Relaxed structures from a DFT study of these cases:
- dicarbonyl(methylcyclopentadienyl)(nitrosyl)molybdenum adsorbed on amorphous Si3N4 with 4.3 NH2 and 4.3 NH per nm²
- the reaction Mo(MeCp)(CO)2(NO) → Mo(MeCp)(CO)(NO)* + CO (Mo(MeCp)(CO)2(NO) = dicarbonyl(methylcyclopentadienyl)(nitrosyl)molybdenum) on amorphous Si3N4 with 4.3 NH2 and 4.3 NH per nm²
- the reaction N-H* + Mo(MeCp)(CO)2(NO) → N-Mo(CO)2(NO)* + MeCpH (Mo(MeCp)(CO)2(NO) = dicarbonyl(methylcyclopentadienyl)(nitrosyl)molybdenum) on amorphous Si3N4 with 4.3 NH2 and 4.3 NH per nm²

They can include metastable forms and reference structures, such as a clean host or a free molecule. Learned potentials proposed many of the starting structures, and made any amorphous part.

A slab (C8H35MoN47O3Si31), relaxed in r2SCAN+rVV10 with the first 39 atoms held:
125
Lattice="10.7284 0 0 0.5929 10.8538 0 0 0 32.5" pbc="T T F"
H 2.188 4.547 6
H 5.754 2.33 6.18
H 10.494 4.26 6.169
H 3.997 7.335 6.398
H 6.981 8.052 6.418
H 3.483 2.948 6.589
H 6.258 10.457 6.727
H 5.228 4.858 6.786
Si 1.007 4.578 6.898
H 1.956 8.568 7.009
H 10.335 1.802 7.178
N 3.734 6.919 7.282
Si 5.192 1.868 7.478
N 3.711 2.662 7.536
N 8.811 6.255 7.483
H 2.967 10.382 7.474
N 5.474 0.144 7.553
H 8.732 0.884 7.606
H 11.187 8.916 7.608
N 0.959 6.191 7.706
Si 7.428 7.49 7.714
N 8.138 0.096 7.828
Si 4.791 5.75 7.882
Si 2.231 7.385 7.867
N 10.335 8.554 8.019
N 1.193 3.546 8.276
Si 10.277 6.88 8.401
N 3.258 10.443 8.433
Si 10.619 2.415 8.501
N 6.178 6.616 8.522
Si 6.696 0.455 8.708
N 6.376 2.136 8.84
Si 2.89 3.427 8.774
Si 9.291 9.658 8.783
Si 8.696 4.95 8.914
N 7.897 8.588 8.904
N 9.094 3.269 8.985
N 3.942 4.813 9.137
N 2.371 7.853 9.543
Si 2.263 0.795 9.616
N 0.542 1.14 9.56
Si 3.484 9.26 9.628
Si 7.495 3.029 9.839
N 9.8 5.962 9.787
N 7.274 4.741 9.892
N 3.079 2.261 9.997
N 4.979 8.625 9.991
Si 6.637 8.92 10.035
Si 6.422 6.199 10.217
N 7.099 10.532 10.344
N 9.642 10.531 10.31
Si 3.917 5.094 10.823
N 3.43 10.558 10.807
Si 10.524 0.271 10.893
Si 1.965 7.068 11.1
N 7.018 7.598 11.109
N 5.01 6.281 11.247
N 2.293 5.346 11.27
Si 10.038 5.743 11.449
N 7.784 2.459 11.46
Si 8.425 10.342 11.505
Si 3.653 2.447 11.623
N 4.633 3.791 11.598
Si 4.712 7.944 11.608
N 0.967 9.68 11.589
N 10.526 4.111 11.825
N 11.112 7.054 11.758
N 3.038 7.998 12.136
N 4.741 1.268 12.243
N 10.478 1.354 12.269
Si 9.432 2.774 12.278
Si 4.379 10.705 12.263
Si 1.463 4.26 12.392
Si 10.639 8.579 12.412
N 8.964 8.864 12.352
Si 6.449 1.774 12.546
H 5.085 4.023 12.476
N 8.724 6.025 12.508
Si 7.925 7.514 12.542
N 2.223 2.695 12.581
N 5.247 9.272 12.601
Si 2.14 9.376 12.823
N 7.381 0.385 12.897
Si 1.264 1.402 13.23
H 8.59 5.336 13.24
N 2.942 10.835 13.312
H 5.856 9.147 13.403
H 7.877 10.674 13.728
N 6.19 2.856 13.844
N 9 3.204 13.906
N 0.857 8.83 13.859
N 1.581 4.977 13.957
H 1.197 5.909 14.047
N 7.07 7.676 14.047
H 6.908 3.466 14.203
H 6.363 6.983 14.264
H 8.572 2.446 14.428
H 5.369 2.773 14.419
H 9.833 3.469 14.423
H 3.719 7.447 14.459
H 0.952 8.2 14.643
H 1.25 4.396 14.718
N 0.785 1.834 14.834
H 7.696 7.738 14.842
H 10.74 1.282 15.187
H 4.154 10.059 15.435
H 1.539 1.735 15.504
C 3.993 7.244 15.487
H 3.532 5.078 15.646
H 5.847 9.696 15.776
C 3.91 5.971 16.123
O 10.479 6.358 16.245
C 4.83 9.618 16.171
C 4.507 8.183 16.428
N 0.777 6.765 16.655
H 4.782 10.203 17.09
Mo 2.385 7.381 17.229
C 1.747 9.253 17.243
O 1.426 10.358 17.217
C 4.354 6.116 17.461
C 4.719 7.487 17.648
H 4.426 5.335 18.202
H 5.11 7.922 18.556
C 1.861 7.193 19.129
O 1.591 7.054 20.238

A slab (C8H35MoN47O3Si31), relaxed in r2SCAN+rVV10 with the first 39 atoms held:
125
Lattice="10.7284 0 0 0.5929 10.8538 0 0 0 32.5" pbc="T T F"
H 2.188 4.547 6
H 5.754 2.33 6.18
H 10.494 4.26 6.169
H 3.997 7.335 6.398
H 6.981 8.052 6.418
H 3.483 2.948 6.589
H 6.258 10.457 6.727
H 5.228 4.858 6.786
Si 1.007 4.578 6.898
H 1.956 8.568 7.009
H 10.335 1.802 7.178
N 3.734 6.919 7.282
Si 5.192 1.868 7.478
N 3.711 2.662 7.536
N 8.811 6.255 7.483
H 2.967 10.382 7.474
N 5.474 0.144 7.553
H 8.732 0.884 7.606
H 11.187 8.916 7.608
N 0.959 6.191 7.706
Si 7.428 7.49 7.714
N 8.138 0.096 7.828
Si 4.791 5.75 7.882
Si 2.231 7.385 7.867
N 10.335 8.554 8.019
N 1.193 3.546 8.276
Si 10.277 6.88 8.401
N 3.258 10.443 8.433
Si 10.619 2.415 8.501
N 6.178 6.616 8.522
Si 6.696 0.455 8.708
N 6.376 2.136 8.84
Si 2.89 3.427 8.774
Si 9.291 9.658 8.783
Si 8.696 4.95 8.914
N 7.897 8.588 8.904
N 9.094 3.269 8.985
N 3.942 4.813 9.137
N 2.371 7.853 9.543
Si 2.26 0.794 9.617
N 0.537 1.137 9.562
Si 3.485 9.26 9.628
Si 7.496 3.03 9.838
N 9.804 5.959 9.787
N 7.273 4.741 9.888
N 3.076 2.26 9.998
N 4.979 8.624 9.996
Si 6.637 8.918 10.036
Si 6.423 6.198 10.215
N 7.098 10.531 10.345
N 9.639 10.519 10.315
Si 3.917 5.096 10.822
N 3.424 10.556 10.81
Si 10.518 0.27 10.895
Si 1.964 7.066 11.099
N 7.029 7.592 11.1
N 5.013 6.281 11.248
N 2.29 5.345 11.262
Si 10.042 5.738 11.448
N 7.786 2.467 11.459
Si 8.419 10.335 11.512
Si 3.651 2.447 11.624
N 4.629 3.792 11.598
Si 4.71 7.942 11.613
N 0.959 9.68 11.6
N 10.534 4.112 11.836
N 11.11 7.053 11.761
N 3.037 7.993 12.138
N 4.74 1.269 12.242
N 10.475 1.352 12.271
Si 9.431 2.775 12.276
Si 4.378 10.708 12.266
Si 1.472 4.263 12.4
Si 10.633 8.575 12.418
N 8.956 8.859 12.374
Si 6.449 1.775 12.546
H 5.078 4.023 12.479
N 8.72 6.012 12.499
Si 7.922 7.501 12.539
N 2.221 2.693 12.583
N 5.251 9.275 12.596
Si 2.142 9.369 12.817
N 7.375 0.384 12.891
Si 1.265 1.4 13.226
H 8.598 5.323 13.233
N 2.937 10.83 13.315
H 5.824 9.139 13.421
N 6.196 2.858 13.842
H 7.95 10.725 13.761
N 9.004 3.201 13.911
N 0.862 8.816 13.868
N 1.632 4.989 13.952
N 7.035 7.607 14.029
H 1.31 5.938 14.069
H 6.917 3.472 14.186
H 6.496 6.789 14.287
H 8.56 2.444 14.42
H 5.371 2.794 14.414
H 9.856 3.422 14.419
H 0.969 8.136 14.606
N 0.775 1.834 14.828
H 1.417 4.419 14.758
H 7.591 7.906 14.82
H 4.076 8.136 14.792
H 10.739 1.282 15.197
H 1.536 1.831 15.495
C 3.913 8.319 15.845
H 2.351 9.898 15.832
O 7.942 10.082 15.872
O 3.865 2.018 16.041
N 6.844 10.067 16.301
C 4.151 0.958 16.394
C 3.001 9.248 16.401
H 5.349 6.914 16.835
C 4.592 7.681 16.924
Mo 5.171 9.983 16.997
C 3.108 9.179 17.819
C 4.097 8.2 18.151
H 2.528 9.748 18.53
C 5.8 10.714 18.714
C 4.448 7.726 19.523
H 5.467 7.344 19.563
O 5.556 0.236 19.745
H 3.775 6.918 19.823
H 4.354 8.525 20.258

A slab (C8H35MoN47O3Si31), relaxed in r2SCAN+rVV10 with the first 39 atoms held:
125
Lattice="10.7284 0 0 0.5929 10.8538 0 0 0 32.5" pbc="T T F"
H 2.188 4.547 6
H 5.754 2.33 6.18
H 10.494 4.26 6.169
H 3.997 7.335 6.398
H 6.981 8.052 6.418
H 3.483 2.948 6.589
H 6.258 10.457 6.727
H 5.228 4.858 6.786
Si 1.007 4.578 6.898
H 1.956 8.568 7.009
H 10.335 1.802 7.178
N 3.734 6.919 7.282
Si 5.192 1.868 7.478
N 3.711 2.662 7.536
N 8.811 6.255 7.483
H 2.967 10.382 7.474
N 5.474 0.144 7.553
H 8.732 0.884 7.606
H 11.187 8.916 7.608
N 0.959 6.191 7.706
Si 7.428 7.49 7.714
N 8.138 0.096 7.828
Si 4.791 5.75 7.882
Si 2.231 7.385 7.867
N 10.335 8.554 8.019
N 1.193 3.546 8.276
Si 10.277 6.88 8.401
N 3.258 10.443 8.433
Si 10.619 2.415 8.501
N 6.178 6.616 8.522
Si 6.696 0.455 8.708
N 6.376 2.136 8.84
Si 2.89 3.427 8.774
Si 9.291 9.658 8.783
Si 8.696 4.95 8.914
N 7.897 8.588 8.904
N 9.094 3.269 8.985
N 3.942 4.813 9.137
N 2.371 7.853 9.543
Si 2.263 0.794 9.617
N 0.54 1.139 9.56
Si 3.485 9.261 9.629
Si 7.496 3.029 9.838
N 9.804 5.959 9.786
N 7.273 4.74 9.889
N 3.076 2.261 9.998
N 4.979 8.625 9.997
Si 6.638 8.917 10.037
Si 6.423 6.198 10.216
N 7.098 10.531 10.342
N 9.64 10.531 10.312
Si 3.919 5.094 10.825
N 3.427 10.557 10.811
Si 10.522 0.273 10.892
Si 1.963 7.066 11.099
N 7.032 7.589 11.097
N 5.011 6.282 11.249
N 2.292 5.345 11.27
Si 10.039 5.738 11.447
N 7.789 2.462 11.459
Si 8.42 10.347 11.508
Si 3.653 2.446 11.623
N 4.631 3.791 11.599
Si 4.707 7.943 11.613
N 0.963 9.681 11.591
N 10.53 4.111 11.833
N 11.108 7.053 11.757
N 3.034 7.992 12.14
N 4.741 1.267 12.24
N 10.481 1.353 12.27
Si 9.435 2.772 12.277
Si 4.381 10.705 12.269
Si 1.468 4.26 12.398
Si 10.632 8.58 12.405
N 8.957 8.867 12.356
Si 6.449 1.778 12.542
H 5.081 4.007 12.485
N 8.716 6.014 12.497
Si 7.926 7.508 12.534
N 2.223 2.693 12.585
N 5.256 9.272 12.594
Si 2.139 9.372 12.819
N 7.384 0.393 12.9
Si 1.268 1.396 13.227
H 8.602 5.34 13.246
N 2.94 10.827 13.319
H 5.785 9.119 13.446
H 7.811 10.674 13.716
N 6.185 2.896 13.815
N 9.012 3.186 13.916
N 0.849 8.82 13.859
N 1.6 4.977 13.963
N 7.074 7.654 14.034
H 1.238 5.914 14.073
H 6.956 3.428 14.191
H 8.601 2.411 14.426
H 9.853 3.447 14.422
H 6.542 6.858 14.362
H 5.473 2.672 14.494
H 3.56 7.561 14.59
H 0.944 8.141 14.6
H 1.325 4.391 14.741
N 0.792 1.822 14.839
H 7.637 7.998 14.801
H 4.985 5.33 15.012
H 10.727 1.293 15.181
H 1.548 1.707 15.504
O 6.202 10.646 15.537
C 3.434 7.51 15.664
H 3.769 4.417 15.867
C 4.532 5.189 15.995
H 2.308 9.381 16.143
N 5.769 9.788 16.217
C 3.891 6.445 16.482
C 2.76 8.462 16.487
H 5.29 4.818 16.687
Mo 5.018 8.446 17.175
C 6.718 7.455 17.324
O 7.687 6.831 17.369
C 3.507 6.746 17.825
C 2.803 7.986 17.821
H 3.687 6.121 18.687
H 2.373 8.473 18.683
C 5.397 9.34 18.9
O 5.574 9.864 19.908

A slab (C8H35MoN47O3Si31), relaxed in r2SCAN+rVV10 with the first 39 atoms held:
125
Lattice="10.7284 0 0 0.5929 10.8538 0 0 0 32.5" pbc="T T F"
H 2.188 4.547 6
H 5.754 2.33 6.18
H 10.494 4.26 6.169
H 3.997 7.335 6.398
H 6.981 8.052 6.418
H 3.483 2.948 6.589
H 6.258 10.457 6.727
H 5.228 4.858 6.786
Si 1.007 4.578 6.898
H 1.956 8.568 7.009
H 10.335 1.802 7.178
N 3.734 6.919 7.282
Si 5.192 1.868 7.478
N 3.711 2.662 7.536
N 8.811 6.255 7.483
H 2.967 10.382 7.474
N 5.474 0.144 7.553
H 8.732 0.884 7.606
H 11.187 8.916 7.608
N 0.959 6.191 7.706
Si 7.428 7.49 7.714
N 8.138 0.096 7.828
Si 4.791 5.75 7.882
Si 2.231 7.385 7.867
N 10.335 8.554 8.019
N 1.193 3.546 8.276
Si 10.277 6.88 8.401
N 3.258 10.443 8.433
Si 10.619 2.415 8.501
N 6.178 6.616 8.522
Si 6.696 0.455 8.708
N 6.376 2.136 8.84
Si 2.89 3.427 8.774
Si 9.291 9.658 8.783
Si 8.696 4.95 8.914
N 7.897 8.588 8.904
N 9.094 3.269 8.985
N 3.942 4.813 9.137
N 2.371 7.853 9.543
Si 2.263 0.795 9.616
N 0.542 1.14 9.56
Si 3.484 9.26 9.628
Si 7.495 3.029 9.839
N 9.8 5.962 9.787
N 7.274 4.741 9.892
N 3.079 2.261 9.998
N 4.979 8.625 9.991
Si 6.637 8.92 10.035
Si 6.422 6.199 10.217
N 7.099 10.532 10.344
N 9.643 10.53 10.31
Si 3.917 5.094 10.823
N 3.429 10.558 10.807
Si 10.524 0.271 10.893
Si 1.965 7.069 11.1
N 7.018 7.598 11.109
N 5.01 6.28 11.247
N 2.293 5.346 11.27
Si 10.039 5.742 11.449
N 7.785 2.458 11.46
Si 8.426 10.342 11.505
Si 3.653 2.447 11.624
N 4.633 3.791 11.598
Si 4.712 7.944 11.608
N 0.967 9.68 11.59
N 10.526 4.11 11.825
N 11.112 7.054 11.757
N 3.038 7.998 12.135
N 4.741 1.267 12.244
N 10.478 1.353 12.27
Si 9.432 2.773 12.278
Si 4.379 10.705 12.263
Si 1.463 4.26 12.392
Si 10.639 8.579 12.412
N 8.964 8.864 12.352
Si 6.449 1.774 12.545
H 5.085 4.022 12.477
N 8.724 6.025 12.507
Si 7.925 7.513 12.541
N 2.223 2.695 12.582
N 5.247 9.272 12.601
Si 2.14 9.376 12.824
N 7.381 0.384 12.897
Si 1.264 1.402 13.231
H 8.589 5.335 13.239
N 2.942 10.835 13.313
H 5.859 9.147 13.401
H 7.877 10.674 13.729
N 6.19 2.858 13.842
N 9 3.2 13.907
N 0.857 8.828 13.86
N 1.582 4.982 13.954
H 1.212 5.921 14.036
N 7.07 7.676 14.046
H 6.911 3.464 14.202
H 6.361 6.984 14.263
H 8.57 2.441 14.425
H 5.374 2.768 14.424
H 9.833 3.461 14.425
H 3.727 7.477 14.435
H 0.951 8.201 14.646
H 1.237 4.413 14.718
N 0.784 1.835 14.835
H 7.693 7.739 14.843
H 10.745 1.277 15.191
H 4.176 10.07 15.444
H 1.542 1.745 15.503
C 4.02 7.257 15.454
H 3.567 5.088 15.581
H 5.876 9.711 15.759
C 3.953 5.972 16.068
C 4.863 9.622 16.164
O 10.533 6.305 16.295
C 4.551 8.181 16.401
N 0.832 6.728 16.685
H 4.824 10.191 17.094
Mo 2.445 7.359 17.224
C 1.79 9.225 17.248
O 1.458 10.327 17.228
C 4.424 6.094 17.399
C 4.79 7.462 17.603
H 4.514 5.3 18.124
H 5.198 7.882 18.511
C 1.963 7.165 19.135
O 1.716 7.024 20.249

A slab (C8H35MoN47O3Si31), relaxed in r2SCAN+rVV10 with the first 39 atoms held:
125
Lattice="10.7284 0 0 0.5929 10.8538 0 0 0 32.5" pbc="T T F"
H 2.188 4.547 6
H 5.754 2.33 6.18
H 10.494 4.26 6.169
H 3.997 7.335 6.398
H 6.981 8.052 6.418
H 3.483 2.948 6.589
H 6.258 10.457 6.727
H 5.228 4.858 6.786
Si 1.007 4.578 6.898
H 1.956 8.568 7.009
H 10.335 1.802 7.178
N 3.734 6.919 7.282
Si 5.192 1.868 7.478
N 3.711 2.662 7.536
N 8.811 6.255 7.483
H 2.967 10.382 7.474
N 5.474 0.144 7.553
H 8.732 0.884 7.606
H 11.187 8.916 7.608
N 0.959 6.191 7.706
Si 7.428 7.49 7.714
N 8.138 0.096 7.828
Si 4.791 5.75 7.882
Si 2.231 7.385 7.867
N 10.335 8.554 8.019
N 1.193 3.546 8.276
Si 10.277 6.88 8.401
N 3.258 10.443 8.433
Si 10.619 2.415 8.501
N 6.178 6.616 8.522
Si 6.696 0.455 8.708
N 6.376 2.136 8.84
Si 2.89 3.427 8.774
Si 9.291 9.658 8.783
Si 8.696 4.95 8.914
N 7.897 8.588 8.904
N 9.094 3.269 8.985
N 3.942 4.813 9.137
N 2.371 7.853 9.543
Si 2.263 0.795 9.616
N 0.542 1.14 9.56
Si 3.485 9.26 9.628
Si 7.496 3.029 9.839
N 9.799 5.964 9.787
N 7.275 4.741 9.893
N 3.078 2.262 9.999
N 4.98 8.624 9.991
Si 6.637 8.92 10.036
Si 6.422 6.199 10.217
N 7.101 10.532 10.344
N 9.645 10.529 10.31
Si 3.917 5.094 10.823
N 3.43 10.559 10.807
Si 10.526 0.27 10.893
Si 1.966 7.068 11.101
N 7.02 7.597 11.109
N 5.01 6.281 11.247
N 2.294 5.344 11.274
Si 10.038 5.743 11.448
N 7.787 2.457 11.459
Si 8.427 10.341 11.505
Si 3.654 2.447 11.624
N 4.635 3.791 11.597
Si 4.712 7.944 11.61
N 0.97 9.68 11.592
N 10.525 4.109 11.816
N 0.385 7.051 11.761
N 3.039 7.997 12.135
N 4.744 1.269 12.242
N 10.482 1.353 12.269
Si 9.435 2.772 12.275
Si 4.382 10.706 12.261
Si 1.459 4.256 12.391
Si 10.642 8.578 12.413
N 8.967 8.863 12.352
Si 6.452 1.774 12.544
H 5.089 4.023 12.475
N 8.729 6.028 12.513
Si 7.925 7.514 12.543
N 2.225 2.695 12.587
N 5.252 9.275 12.595
Si 2.144 9.373 12.825
N 7.383 0.384 12.897
Si 1.268 1.397 13.233
H 8.578 5.328 13.232
N 2.949 10.831 13.316
H 5.872 9.149 13.389
H 7.877 10.675 13.729
N 6.196 2.859 13.84
N 9.007 3.204 13.905
N 0.859 8.828 13.861
N 1.547 4.958 13.967
N 7.064 7.687 14.039
H 1.05 5.83 14.093
H 6.918 3.464 14.198
H 6.335 7.019 14.265
H 8.587 2.444 14.43
H 5.373 2.782 14.415
H 9.84 3.478 14.417
H 3.303 6.82 14.415
H 0.96 8.194 14.641
H 1.308 4.321 14.718
N 0.786 1.813 14.841
H 7.665 7.785 14.848
H 10.731 1.265 15.18
H 4.196 9.224 15.258
C 3.772 7.038 15.363
H 1.537 1.686 15.51
C 4.259 8.295 15.807
H 3.786 5.037 16.358
C 4.039 6.087 16.397
O 10.604 6.149 16.477
C 0.84 6.709 16.773
C 4.826 8.119 17.103
Mo 2.492 7.693 17.226
O 1.087 10.326 17.224
N 1.603 9.275 17.253
C 4.697 6.747 17.467
H 5.29 8.885 17.708
H 6.258 5.786 18.552
C 5.227 6.113 18.711
H 4.641 5.239 18.994
C 2.135 7.349 19.143
H 5.226 6.812 19.547
O 1.983 7.143 20.265

A slab (C8H35MoN47O3Si31), relaxed in r2SCAN+rVV10 with the first 39 atoms held:
125
Lattice="10.7284 0 0 0.5929 10.8538 0 0 0 32.5" pbc="T T F"
H 2.188 4.547 6
H 5.754 2.33 6.18
H 10.494 4.26 6.169
H 3.997 7.335 6.398
H 6.981 8.052 6.418
H 3.483 2.948 6.589
H 6.258 10.457 6.727
H 5.228 4.858 6.786
Si 1.007 4.578 6.898
H 1.956 8.568 7.009
H 10.335 1.802 7.178
N 3.734 6.919 7.282
Si 5.192 1.868 7.478
N 3.711 2.662 7.536
N 8.811 6.255 7.483
H 2.967 10.382 7.474
N 5.474 0.144 7.553
H 8.732 0.884 7.606
H 11.187 8.916 7.608
N 0.959 6.191 7.706
Si 7.428 7.49 7.714
N 8.138 0.096 7.828
Si 4.791 5.75 7.882
Si 2.231 7.385 7.867
N 10.335 8.554 8.019
N 1.193 3.546 8.276
Si 10.277 6.88 8.401
N 3.258 10.443 8.433
Si 10.619 2.415 8.501
N 6.178 6.616 8.522
Si 6.696 0.455 8.708
N 6.376 2.136 8.84
Si 2.89 3.427 8.774
Si 9.291 9.658 8.783
Si 8.696 4.95 8.914
N 7.897 8.588 8.904
N 9.094 3.269 8.985
N 3.942 4.813 9.137
N 2.371 7.853 9.543
Si 2.262 0.794 9.617
N 0.541 1.14 9.56
Si 3.484 9.26 9.628
Si 7.496 3.029 9.838
N 9.8 5.963 9.788
N 7.274 4.741 9.892
N 3.078 2.26 9.997
N 4.979 8.626 9.995
Si 6.638 8.918 10.037
Si 6.423 6.199 10.217
N 7.1 10.531 10.343
N 9.641 10.529 10.311
Si 3.918 5.095 10.823
N 3.427 10.557 10.809
Si 10.523 0.271 10.893
Si 1.963 7.067 11.099
N 7.024 7.594 11.106
N 5.01 6.282 11.249
N 2.292 5.344 11.266
N 7.787 2.456 11.457
Si 10.035 5.743 11.45
Si 8.424 10.339 11.507
Si 3.655 2.447 11.622
N 4.634 3.792 11.596
Si 4.708 7.945 11.611
N 0.965 9.679 11.587
N 10.525 4.111 11.824
N 11.111 7.052 11.763
N 3.036 7.994 12.136
N 4.743 1.267 12.239
N 10.481 1.353 12.271
Si 9.433 2.772 12.277
Si 4.379 10.706 12.265
Si 1.462 4.258 12.388
Si 10.637 8.579 12.413
N 8.962 8.861 12.357
Si 6.452 1.769 12.54
H 5.095 4.015 12.473
N 8.722 6.024 12.51
Si 7.919 7.512 12.545
N 2.227 2.697 12.582
N 5.254 9.274 12.596
Si 2.143 9.377 12.815
N 7.384 0.383 12.898
Si 1.269 1.403 13.23
H 8.593 5.338 13.246
N 2.942 10.834 13.314
H 5.8 9.134 13.44
H 7.856 10.664 13.721
N 6.193 2.863 13.828
N 9.001 3.198 13.909
N 0.861 8.834 13.859
N 1.582 4.972 13.955
N 7.046 7.661 14.041
H 1.149 5.879 14.073
H 6.93 3.446 14.193
H 6.323 6.974 14.224
H 8.583 2.429 14.421
H 5.401 2.742 14.436
H 9.844 3.449 14.418
H 3.302 7.212 14.503
H 0.95 8.183 14.623
H 1.322 4.365 14.724
N 0.786 1.853 14.826
H 7.651 7.706 14.853
H 4.113 4.725 15.102
H 10.757 1.301 15.209
H 1.539 1.867 15.503
C 3.53 7.37 15.55
H 5.738 5.188 15.64
H 2.79 9.444 15.939
C 4.692 5.095 15.951
O 9.952 6.92 16.049
C 3.258 8.544 16.313
C 4.165 6.42 16.392
N 11.024 6.868 16.535
H 4.659 4.358 16.755
Mo 1.965 6.774 17.25
O 1.78 3.674 17.538
C 1.81 4.825 17.466
C 3.715 8.318 17.634
C 4.275 7.006 17.69
H 3.66 9.018 18.453
H 4.734 6.547 18.553
C 1.262 7.052 19.078
O 0.879 7.248 20.144

A slab (H28N46Si31), relaxed in r2SCAN+rVV10 with the first 39 atoms held:
105
Lattice="10.7284 0 0 0.5929 10.8538 0 0 0 32.5" pbc="T T F"
H 2.188 4.547 6
H 5.754 2.33 6.18
H 10.494 4.26 6.169
H 3.997 7.335 6.398
H 6.981 8.052 6.418
H 3.483 2.948 6.589
H 6.258 10.457 6.727
H 5.228 4.858 6.786
Si 1.007 4.578 6.898
H 1.956 8.568 7.009
H 10.335 1.802 7.178
N 3.734 6.919 7.282
Si 5.192 1.868 7.478
N 3.711 2.662 7.536
N 8.811 6.255 7.483
H 2.967 10.382 7.474
N 5.474 0.144 7.553
H 8.732 0.884 7.606
H 11.187 8.916 7.608
N 0.959 6.191 7.706
Si 7.428 7.49 7.714
N 8.138 0.096 7.828
Si 4.791 5.75 7.882
Si 2.231 7.385 7.867
N 10.335 8.554 8.019
N 1.193 3.546 8.276
Si 10.277 6.88 8.401
N 3.258 10.443 8.433
Si 10.619 2.415 8.501
N 6.178 6.616 8.522
Si 6.696 0.455 8.708
N 6.376 2.136 8.84
Si 2.89 3.427 8.774
Si 9.291 9.658 8.783
Si 8.696 4.95 8.914
N 7.897 8.588 8.904
N 9.094 3.269 8.985
N 3.942 4.813 9.137
N 2.371 7.853 9.543
Si 2.254 0.796 9.612
N 0.534 1.143 9.567
Si 3.473 9.262 9.639
Si 7.491 3.033 9.843
N 9.797 5.968 9.789
N 7.276 4.75 9.899
N 3.076 2.261 9.994
N 4.974 8.641 9.992
Si 6.623 8.929 10.009
Si 6.405 6.203 10.218
N 7.101 10.532 10.34
N 9.648 10.518 10.304
Si 3.915 5.084 10.821
N 3.396 10.565 10.811
Si 10.522 0.264 10.9
Si 1.998 7.075 11.111
N 6.943 7.638 11.144
N 4.995 6.275 11.228
N 2.299 5.344 11.275
N 7.771 2.462 11.465
Si 10.055 5.749 11.451
Si 8.432 10.297 11.489
Si 3.641 2.438 11.62
N 4.633 3.779 11.609
Si 4.777 7.948 11.632
N 0.957 9.677 11.617
N 10.53 4.109 11.816
N 0.411 7.047 11.757
N 3.075 8.022 12.14
N 4.719 1.245 12.226
N 10.451 1.351 12.277
Si 9.422 2.784 12.271
N 8.963 8.821 12.317
Si 4.325 10.701 12.279
Si 1.465 4.26 12.396
Si 10.637 8.555 12.413
Si 6.425 1.742 12.529
H 5.026 4.055 12.501
N 8.757 6.04 12.526
N 2.209 2.684 12.575
Si 7.894 7.488 12.563
N 5.222 9.285 12.694
Si 2.132 9.356 12.85
H 6.186 9.574 12.833
N 7.271 0.285 12.858
H 8.514 5.27 13.143
Si 1.244 1.4 13.229
N 2.906 10.833 13.328
H 8.154 10.838 13.775
N 6.22 2.737 13.905
N 8.985 3.255 13.883
N 0.843 8.796 13.876
N 1.606 4.97 13.954
N 6.973 7.412 14
H 6.788 3.549 14.089
H 1.318 5.931 14.063
H 6.218 8.037 14.233
H 5.316 2.769 14.348
H 8.444 2.589 14.421
H 9.823 3.467 14.416
H 0.939 8.134 14.631
H 1.335 4.406 14.748
N 0.759 1.855 14.829
H 7.401 7.006 14.817
H 10.703 1.32 15.181
H 1.515 1.767 15.498
